Relaxed structures from a DFT study of gaseous SnClI2; name: chlorodiiodotin

They can include metastable forms and fragments. An ion may have rearranged or come apart. Learned potentials proposed many of the starting structures.

The neutral form of SnClI2 (1 Cl, 2 I and 1 Sn atoms, doublet), relaxed in ωB97X-D3(BJ):
4
pbc="F F F"
Sn -0.368 -0.081 0.564
Cl 1.56 1.064 1.186
I -1.591 1.398 -1.257
I 0.399 -2.381 -0.493

The cation of SnClI2 (1 Cl, 2 I and 1 Sn atoms, charge +1, singlet), relaxed in ωB97X-D3(BJ):
4
pbc="F F F"
Sn 0.014 0.008 0.008
Cl 1.76 1.108 0.878
I -1.938 1.408 -0.812
I 0.163 -2.524 -0.074

The anion of SnClI2 (1 Cl, 2 I and 1 Sn atoms, charge -1, singlet), relaxed in ωB97X-D3(BJ):
4
pbc="F F F"
Sn -0.558 -0.127 0.838
Cl 1.57 1.043 1.113
I -1.465 1.364 -1.336
I 0.453 -2.28 -0.615
